Relaxed structures: Fd-3m C(110) on P63mc CdSe(11-20)

6 cells of C(110) on 1 of CdSe(11-20), with [001] along [0001]; the film is strained by −0.7% and −1.0% in the plane and +0.2% along its normal. The learned potential PET-MAD placed the film on the substrate, for up to three pairs of terminations. DFT then relaxed up to 6 Å on each side of the interface, with the rest of the substrate held and the rest of the film rigid, and the same atoms of each slab alone.

The strained slab of Fd-3m C(110) alone (C132H12), relaxed in r2SCAN+rVV10:
144
Lattice="7.0487 0 0 0 7.4971 0 0 0 26.88" pbc="T T F"
C 1.979 0.942 6.787
C 5.503 0.942 6.786
C 1.299 2.192 6.784
C 4.822 2.192 6.784
C 1.98 3.441 6.786
C 5.504 3.441 6.784
C 1.297 4.689 6.786
C 4.821 4.689 6.784
C 1.98 5.938 6.787
C 5.505 5.937 6.788
C 1.3 7.188 6.788
C 4.825 7.188 6.788
C 2.992 0.944 7.857
C 6.518 0.942 7.854
C 0.284 2.192 7.851
C 3.809 2.191 7.854
C 2.996 3.44 7.853
C 6.519 3.441 7.851
C 0.282 4.691 7.853
C 3.807 4.691 7.851
C 2.996 5.941 7.855
C 6.519 5.942 7.858
C 0.284 7.191 7.855
C 3.807 7.192 7.854
C 2.071 0.936 9.147
C 5.598 0.934 9.145
C 1.198 2.187 9.146
C 4.725 2.186 9.148
C 2.075 3.436 9.143
C 5.601 3.436 9.142
C 1.199 4.685 9.146
C 4.721 4.682 9.145
C 2.075 5.934 9.144
C 5.596 5.932 9.146
C 1.2 7.182 9.148
C 4.722 7.182 9.147
C 2.956 0.937 10.401
C 6.481 0.937 10.401
C 0.313 2.186 10.401
C 3.837 2.186 10.401
C 2.956 3.436 10.401
C 6.481 3.436 10.401
C 0.313 4.685 10.401
C 3.837 4.685 10.401
C 2.956 5.935 10.401
C 6.481 5.935 10.401
C 0.313 7.184 10.401
C 3.837 7.184 10.401
C 2.075 0.937 11.662
C 5.6 0.937 11.662
C 1.194 2.186 11.662
C 4.719 2.186 11.662
C 2.075 3.436 11.662
C 5.6 3.436 11.662
C 1.194 4.685 11.662
C 4.719 4.685 11.662
C 2.075 5.935 11.662
C 5.6 5.935 11.662
C 1.194 7.184 11.662
C 4.719 7.184 11.662
C 2.956 0.937 12.923
C 6.481 0.937 12.923
C 0.313 2.186 12.923
C 3.837 2.186 12.923
C 2.956 3.436 12.923
C 6.481 3.436 12.923
C 0.313 4.685 12.923
C 3.837 4.685 12.923
C 2.956 5.935 12.923
C 6.481 5.935 12.923
C 0.313 7.184 12.923
C 3.837 7.184 12.923
C 2.075 0.937 14.185
C 5.6 0.937 14.185
C 1.194 2.186 14.185
C 4.719 2.186 14.185
C 2.075 3.436 14.185
C 5.6 3.436 14.185
C 1.194 4.685 14.185
C 4.719 4.685 14.185
C 2.075 5.935 14.185
C 5.6 5.935 14.185
C 1.194 7.184 14.185
C 4.719 7.184 14.185
C 2.956 0.937 15.446
C 6.481 0.937 15.446
C 0.313 2.186 15.446
C 3.837 2.186 15.446
C 2.956 3.436 15.446
C 6.481 3.436 15.446
C 0.313 4.685 15.446
C 3.837 4.685 15.446
C 2.956 5.935 15.446
C 6.481 5.935 15.446
C 0.313 7.184 15.446
C 3.837 7.184 15.446
C 2.076 0.936 16.702
C 5.6 0.936 16.702
C 1.194 2.186 16.701
C 4.718 2.186 16.701
C 2.076 3.436 16.702
C 5.6 3.436 16.702
C 1.194 4.685 16.701
C 4.718 4.685 16.701
C 2.076 5.934 16.702
C 5.6 5.934 16.702
C 1.194 7.184 16.701
C 4.718 7.184 16.701
C 2.959 0.936 17.959
C 6.484 0.936 17.959
C 0.312 2.186 17.959
C 3.836 2.186 17.959
C 2.959 3.435 17.959
C 6.484 3.435 17.959
C 0.312 4.685 17.959
C 3.836 4.685 17.959
C 2.959 5.934 17.959
C 6.484 5.934 17.959
C 0.312 7.184 17.959
C 3.836 7.184 17.959
C 2.062 0.936 19.192
C 5.586 0.936 19.192
C 1.212 2.186 19.192
C 4.737 2.186 19.192
C 2.062 3.435 19.192
C 5.586 3.435 19.192
C 1.212 4.684 19.192
C 4.737 4.684 19.192
C 2.062 5.934 19.192
C 5.586 5.934 19.192
C 1.212 7.184 19.192
C 4.737 7.184 19.192
H 2.666 0.935 20.099
H 6.19 0.935 20.099
H 0.609 2.186 20.101
H 4.133 2.186 20.101
H 2.666 3.434 20.099
H 6.19 3.434 20.099
H 0.609 4.685 20.101
H 4.133 4.685 20.101
H 2.666 5.933 20.099
H 6.19 5.933 20.099
H 0.609 7.184 20.101
H 4.133 7.184 20.101
